Relaxed structures from a DFT study of CHCHC adsorbed on Ni/Si-terminated NiSi(111)

They can include metastable forms and reference structures, such as a clean host or a free molecule. Learned potentials proposed many of the starting structures, and made any amorphous part.

A slab (C3H2Ni42Si48), relaxed in rev-vdW-DF2 with the first 51 atoms held:
95
Lattice="12.2077 0 0 -3.6401 9.4845 0 0 0 25" pbc="T T F"
Si 10.925 0.632 6
Si 5.643 3.794 6
Si 0.36 6.955 6
Ni 10.224 2.833 6.214
Ni 4.942 5.995 6.214
Ni -0.341 9.156 6.214
Si 5.426 0.475 6.349
Si 0.144 3.637 6.349
Si 7.069 6.798 6.349
Si 1.746 1.488 6.425
Si 8.671 4.65 6.425
Si 3.389 7.811 6.425
Ni 3.874 2.291 6.56
Ni -1.409 5.453 6.56
Ni 5.516 8.614 6.56
Si 8.455 1.331 6.774
Si 3.172 4.492 6.774
Si -2.11 7.654 6.774
Ni 6.365 2.25 7.511
Ni 1.083 5.412 7.511
Ni 8.008 8.573 7.511
Ni -0.119 1.743 7.78
Ni 6.806 4.905 7.78
Ni 1.523 8.066 7.78
Si 9.998 2.662 8.517
Si 4.716 5.824 8.517
Si -0.567 8.985 8.517
Ni 2.372 1.702 8.731
Ni 9.297 4.863 8.731
Ni 4.015 8.025 8.731
Si 6.102 0.357 8.942
Si 4.499 2.505 8.866
Si 0.82 3.518 8.942
Si -0.783 5.667 8.866
Si 7.745 6.68 8.942
Si 6.142 8.828 8.866
Ni 8.229 1.16 9.077
Ni 2.947 4.321 9.077
Ni -2.336 7.483 9.077
Si 0.603 0.2 9.291
Si 7.528 3.361 9.291
Si 2.246 6.522 9.291
Ni 10.721 1.119 10.028
Ni 5.438 4.28 10.028
Ni 0.156 7.441 10.028
Ni 4.236 0.612 10.296
Ni -1.046 3.773 10.296
Ni 5.879 6.934 10.296
Si 2.147 1.531 11.033
Si 9.072 4.692 11.033
Si 3.789 7.854 11.033
Ni 6.723 0.561 11.214
Ni 1.418 3.726 11.278
Ni 8.35 6.891 11.293
Si 8.862 1.367 11.417
Si 3.577 4.497 11.419
Si -0.101 5.551 11.42
Si -1.705 7.665 11.415
Si 5.165 2.367 11.517
Si 6.787 8.707 11.477
Ni 7.304 3.166 11.571
Ni 2.047 6.335 11.567
Ni -3.262 9.468 11.551
Si -0.327 2.2 11.779
Si 6.599 5.369 11.794
Si 1.333 8.555 11.794
Ni 4.505 6.314 12.535
Ni 9.737 3.152 12.594
Ni -0.842 9.441 12.655
Ni -1.96 5.73 12.781
Ni 4.894 8.965 12.848
Ni 3.261 2.611 12.875
Si 6.532 0.348 13.611
Ni 0.523 5.652 13.598
Ni 5.71 2.583 13.745
Si 1.21 3.401 13.67
Si 8.114 6.705 13.681
Ni 7.356 8.947 13.675
Si 0.903 0.381 13.839
Si 7.836 3.352 13.947
Si 2.609 6.408 13.929
Si 9.403 1.279 14.032
Ni -0.637 1.951 13.966
Si 4.197 4.43 14.025
Ni 6.388 5.114 13.998
Si -0.96 7.468 13.978
Ni 1.163 8.214 13.995
Si 4.204 0.949 14.302
Si -1.133 4.161 14.291
Si 5.78 7.324 14.266
C -2.505 6.621 14.619
C 9.815 5.887 15.886
C -1.772 4.687 15.956
H 9.38 6.366 16.775
H 10.548 4.146 16.899

A slab (C3H2Ni42Si48), relaxed in rev-vdW-DF2 with the first 51 atoms held:
95
Lattice="12.2077 0 0 -3.6401 9.4845 0 0 0 25" pbc="T T F"
Si 10.925 0.632 6
Si 5.643 3.794 6
Si 0.36 6.955 6
Ni 10.224 2.833 6.214
Ni 4.942 5.995 6.214
Ni -0.341 9.156 6.214
Si 5.426 0.475 6.349
Si 0.144 3.637 6.349
Si 7.069 6.798 6.349
Si 1.746 1.488 6.425
Si 8.671 4.65 6.425
Si 3.389 7.811 6.425
Ni 3.874 2.291 6.56
Ni -1.409 5.453 6.56
Ni 5.516 8.614 6.56
Si 8.455 1.331 6.774
Si 3.172 4.492 6.774
Si -2.11 7.654 6.774
Ni 6.365 2.25 7.511
Ni 1.083 5.412 7.511
Ni 8.008 8.573 7.511
Ni -0.119 1.743 7.78
Ni 6.806 4.905 7.78
Ni 1.523 8.066 7.78
Si 9.998 2.662 8.517
Si 4.716 5.824 8.517
Si -0.567 8.985 8.517
Ni 2.372 1.702 8.731
Ni 9.297 4.863 8.731
Ni 4.015 8.025 8.731
Si 6.102 0.357 8.942
Si 4.499 2.505 8.866
Si 0.82 3.518 8.942
Si -0.783 5.667 8.866
Si 7.745 6.68 8.942
Si 6.142 8.828 8.866
Ni 8.229 1.16 9.077
Ni 2.947 4.321 9.077
Ni -2.336 7.483 9.077
Si 0.603 0.2 9.291
Si 7.528 3.361 9.291
Si 2.246 6.522 9.291
Ni 10.721 1.119 10.028
Ni 5.438 4.28 10.028
Ni 0.156 7.441 10.028
Ni 4.236 0.612 10.296
Ni -1.046 3.773 10.296
Ni 5.879 6.934 10.296
Si 2.147 1.531 11.033
Si 9.072 4.692 11.033
Si 3.789 7.854 11.033
Ni 6.74 0.553 11.219
Ni 1.448 3.709 11.214
Ni 8.353 6.869 11.277
Si 8.864 1.347 11.414
Si 3.588 4.506 11.425
Si -1.725 7.675 11.419
Si 5.16 2.357 11.508
Si -0.088 5.532 11.464
Si 6.823 8.696 11.501
Ni 0.395 0.018 11.609
Ni 7.297 3.164 11.575
Ni 2.042 6.332 11.592
Si -0.346 2.242 11.778
Si 6.586 5.382 11.766
Si 1.348 8.552 11.784
Ni 9.751 3.152 12.535
Ni -0.778 9.458 12.517
Ni 4.466 6.301 12.621
Ni -1.97 5.776 12.805
Ni 3.23 2.595 12.871
Ni 4.928 8.972 12.9
Si 6.51 0.278 13.616
Si 1.221 3.555 13.592
Ni 5.661 2.489 13.737
Ni 0.388 5.744 13.727
Si 8.259 6.023 13.735
Ni 7.391 9.101 13.708
Si 1.061 0.51 13.887
Si 7.793 3.201 13.946
Ni 6.281 4.928 13.906
Ni -0.565 2.053 13.977
Si 4.093 4.375 14.041
Si 2.511 6.375 13.994
Si -1.115 7.565 14.031
Ni 1.097 8.198 13.973
Si 9.463 1.328 14.063
Si 5.907 7.286 14.196
Si 4.172 0.891 14.281
Si -1.163 4.187 14.303
C 7.667 7.428 14.824
C -2.278 8.576 15.207
C 8.472 8.375 15.474
H -1.703 8.921 16.079
H 8.067 8.948 16.317

A slab (C3H2Ni42Si48), relaxed in rev-vdW-DF2 with the first 51 atoms held:
95
Lattice="12.2077 0 0 -3.6401 9.4845 0 0 0 25" pbc="T T F"
Si 10.925 0.632 6
Si 5.643 3.794 6
Si 0.36 6.955 6
Ni 10.224 2.833 6.214
Ni 4.942 5.995 6.214
Ni -0.341 9.156 6.214
Si 5.426 0.475 6.349
Si 0.144 3.637 6.349
Si 7.069 6.798 6.349
Si 1.746 1.488 6.425
Si 8.671 4.65 6.425
Si 3.389 7.811 6.425
Ni 3.874 2.291 6.56
Ni -1.409 5.453 6.56
Ni 5.516 8.614 6.56
Si 8.455 1.331 6.774
Si 3.172 4.492 6.774
Si -2.11 7.654 6.774
Ni 6.365 2.25 7.511
Ni 1.083 5.412 7.511
Ni 8.008 8.573 7.511
Ni -0.119 1.743 7.78
Ni 6.806 4.905 7.78
Ni 1.523 8.066 7.78
Si 9.998 2.662 8.517
Si 4.716 5.824 8.517
Si -0.567 8.985 8.517
Ni 2.372 1.702 8.731
Ni 9.297 4.863 8.731
Ni 4.015 8.025 8.731
Si 6.102 0.357 8.942
Si 4.499 2.505 8.866
Si 0.82 3.518 8.942
Si -0.783 5.667 8.866
Si 7.745 6.68 8.942
Si 6.142 8.828 8.866
Ni 8.229 1.16 9.077
Ni 2.947 4.321 9.077
Ni -2.336 7.483 9.077
Si 0.603 0.2 9.291
Si 7.528 3.361 9.291
Si 2.246 6.522 9.291
Ni 10.721 1.119 10.028
Ni 5.438 4.28 10.028
Ni 0.156 7.441 10.028
Ni 4.236 0.612 10.296
Ni -1.046 3.773 10.296
Ni 5.879 6.934 10.296
Si 2.147 1.531 11.033
Si 9.072 4.692 11.033
Si 3.789 7.854 11.033
Ni 6.738 0.566 11.216
Ni 1.437 3.735 11.232
Ni 8.356 6.872 11.232
Si 3.581 4.521 11.404
Si -0.108 5.551 11.447
Si -1.715 7.662 11.408
Si 8.877 1.393 11.453
Si 5.171 2.364 11.471
Si 6.809 8.689 11.475
Ni 0.389 0.004 11.577
Ni 7.319 3.171 11.592
Ni 2.032 6.338 11.57
Si -0.313 2.226 11.748
Si 6.579 5.397 11.797
Si 1.349 8.561 11.794
Ni -0.775 9.448 12.506
Ni 4.465 6.319 12.555
Ni 3.267 2.621 12.82
Ni 9.762 3.168 12.768
Ni -2.001 5.785 12.827
Ni 4.922 8.955 12.864
Si 6.523 0.307 13.629
Si 1.292 3.507 13.629
Ni 0.476 5.741 13.645
Si 8.16 6.536 13.635
Ni 5.611 2.543 13.711
Ni 7.422 8.806 13.709
Ni -0.311 1.799 13.897
Si 7.622 3.413 13.936
Si 2.585 6.449 13.945
Si -2.637 9.424 13.949
Si 9.671 1.107 13.966
Si 4.099 4.42 14.035
Ni 6.259 5.131 14.002
Si -1.046 7.534 14.018
Ni 1.131 8.208 13.982
Si 4.149 0.902 14.252
Si -1.001 4.18 14.262
Si 5.806 7.313 14.271
C 8.995 2.606 14.802
C 9.564 3.152 16.039
C 10.674 3.918 16.015
H -1.071 4.327 16.916
H 9.032 2.907 16.969

A slab (C3H2Ni42Si48), relaxed in rev-vdW-DF2 with the first 51 atoms held:
95
Lattice="12.2077 0 0 -3.6401 9.4845 0 0 0 25" pbc="T T F"
Si 10.925 0.632 6
Si 5.643 3.794 6
Si 0.36 6.955 6
Ni 10.224 2.833 6.214
Ni 4.942 5.995 6.214
Ni -0.341 9.156 6.214
Si 5.426 0.475 6.349
Si 0.144 3.637 6.349
Si 7.069 6.798 6.349
Si 1.746 1.488 6.425
Si 8.671 4.65 6.425
Si 3.389 7.811 6.425
Ni 3.874 2.291 6.56
Ni -1.409 5.453 6.56
Ni 5.516 8.614 6.56
Si 8.455 1.331 6.774
Si 3.172 4.492 6.774
Si -2.11 7.654 6.774
Ni 6.365 2.25 7.511
Ni 1.083 5.412 7.511
Ni 8.008 8.573 7.511
Ni -0.119 1.743 7.78
Ni 6.806 4.905 7.78
Ni 1.523 8.066 7.78
Si 9.998 2.662 8.517
Si 4.716 5.824 8.517
Si -0.567 8.985 8.517
Ni 2.372 1.702 8.731
Ni 9.297 4.863 8.731
Ni 4.015 8.025 8.731
Si 6.102 0.357 8.942
Si 4.499 2.505 8.866
Si 0.82 3.518 8.942
Si -0.783 5.667 8.866
Si 7.745 6.68 8.942
Si 6.142 8.828 8.866
Ni 8.229 1.16 9.077
Ni 2.947 4.321 9.077
Ni -2.336 7.483 9.077
Si 0.603 0.2 9.291
Si 7.528 3.361 9.291
Si 2.246 6.522 9.291
Ni 10.721 1.119 10.028
Ni 5.438 4.28 10.028
Ni 0.156 7.441 10.028
Ni 4.236 0.612 10.296
Ni -1.046 3.773 10.296
Ni 5.879 6.934 10.296
Si 2.147 1.531 11.033
Si 9.072 4.692 11.033
Si 3.789 7.854 11.033
Ni 6.726 0.549 11.21
Ni 8.372 6.886 11.247
Ni 1.403 3.699 11.329
Si 8.863 1.346 11.397
Si 5.205 2.373 11.447
Si 3.574 4.512 11.395
Si -1.702 7.674 11.42
Si -0.132 5.556 11.462
Si 6.829 8.692 11.482
Ni 0.401 0.025 11.594
Ni 7.321 3.163 11.578
Ni 2.026 6.321 11.576
Si -0.383 2.219 11.827
Si 6.613 5.383 11.795
Si 1.327 8.544 11.787
Ni -0.79 9.469 12.535
Ni 9.72 3.154 12.59
Ni 4.49 6.294 12.554
Ni 3.322 2.596 12.746
Ni 4.923 8.902 12.82
Ni -2.002 5.824 12.887
Si 6.541 0.298 13.6
Si 8.178 6.585 13.64
Ni 5.688 2.531 13.699
Ni 0.486 5.66 13.681
Ni 7.422 8.838 13.701
Si 1.413 3.499 13.757
Si 2.6 6.4 13.928
Si 1.022 0.22 14.027
Si 9.268 1.203 14.006
Ni 11.372 1.872 14.025
Si 7.802 3.253 13.956
Si 4.189 4.378 13.994
Ni 6.382 5.042 13.991
Si -1.073 7.604 14.045
Ni 1.141 8.182 13.98
Si 4.187 0.911 14.239
Si -1.103 4.188 14.219
Si 5.86 7.26 14.235
C 1.005 1.978 14.842
C -1.013 3.139 15.768
C 0.003 2.163 15.883
H 10.373 3.084 16.491
H -0.074 1.423 16.69

A slab (C3H2Ni42Si48), relaxed in rev-vdW-DF2 with the first 51 atoms held:
95
Lattice="12.2077 0 0 -3.6401 9.4845 0 0 0 25" pbc="T T F"
Si 10.925 0.632 6
Si 5.643 3.794 6
Si 0.36 6.955 6
Ni 10.224 2.833 6.214
Ni 4.942 5.995 6.214
Ni -0.341 9.156 6.214
Si 5.426 0.475 6.349
Si 0.144 3.637 6.349
Si 7.069 6.798 6.349
Si 1.746 1.488 6.425
Si 8.671 4.65 6.425
Si 3.389 7.811 6.425
Ni 3.874 2.291 6.56
Ni -1.409 5.453 6.56
Ni 5.516 8.614 6.56
Si 8.455 1.331 6.774
Si 3.172 4.492 6.774
Si -2.11 7.654 6.774
Ni 6.365 2.25 7.511
Ni 1.083 5.412 7.511
Ni 8.008 8.573 7.511
Ni -0.119 1.743 7.78
Ni 6.806 4.905 7.78
Ni 1.523 8.066 7.78
Si 9.998 2.662 8.517
Si 4.716 5.824 8.517
Si -0.567 8.985 8.517
Ni 2.372 1.702 8.731
Ni 9.297 4.863 8.731
Ni 4.015 8.025 8.731
Si 6.102 0.357 8.942
Si 4.499 2.505 8.866
Si 0.82 3.518 8.942
Si -0.783 5.667 8.866
Si 7.745 6.68 8.942
Si 6.142 8.828 8.866
Ni 8.229 1.16 9.077
Ni 2.947 4.321 9.077
Ni -2.336 7.483 9.077
Si 0.603 0.2 9.291
Si 7.528 3.361 9.291
Si 2.246 6.522 9.291
Ni 10.721 1.119 10.028
Ni 5.438 4.28 10.028
Ni 0.156 7.441 10.028
Ni 4.236 0.612 10.296
Ni -1.046 3.773 10.296
Ni 5.879 6.934 10.296
Si 2.147 1.531 11.033
Si 9.072 4.692 11.033
Si 3.789 7.854 11.033
Ni 6.726 0.564 11.21
Ni 1.453 3.706 11.2
Si 8.855 1.339 11.39
Si 3.582 4.495 11.436
Si -0.062 5.529 11.431
Ni 8.342 6.909 11.36
Si -1.729 7.661 11.402
Si 5.144 2.353 11.542
Si 6.821 8.72 11.493
Ni 0.412 0.048 11.614
Ni 7.297 3.167 11.587
Ni 2.042 6.325 11.586
Si -0.356 2.238 11.846
Si 6.579 5.37 11.792
Si 1.377 8.545 11.78
Ni -0.725 9.391 12.499
Ni 9.746 3.12 12.553
Ni 4.486 6.31 12.555
Ni -1.957 5.692 12.707
Ni 4.914 8.957 12.866
Ni 3.203 2.561 12.984
Si 1.211 3.622 13.542
Si 6.514 0.321 13.601
Si 1.409 1.071 13.647
Ni 0.38 5.755 13.723
Si 8.272 6.542 13.749
Ni 7.368 8.952 13.745
Ni 5.669 2.565 13.762
Si 9.322 1.303 14.013
Si 7.803 3.292 13.952
Ni 6.417 5.086 14.018
Si 2.55 6.391 13.969
Si -1.117 7.543 13.968
Ni 1.113 8.21 13.983
Ni -0.727 1.976 14.122
Si 4.195 4.461 14.078
Si 5.862 7.282 14.181
Si -1.194 4.191 14.286
Si 4.228 0.906 14.44
C 0.226 0.445 14.87
C -2.72 7.481 15.052
C 8.646 8.662 15.435
H -2.531 6.766 15.875
H 7.951 8.498 16.269
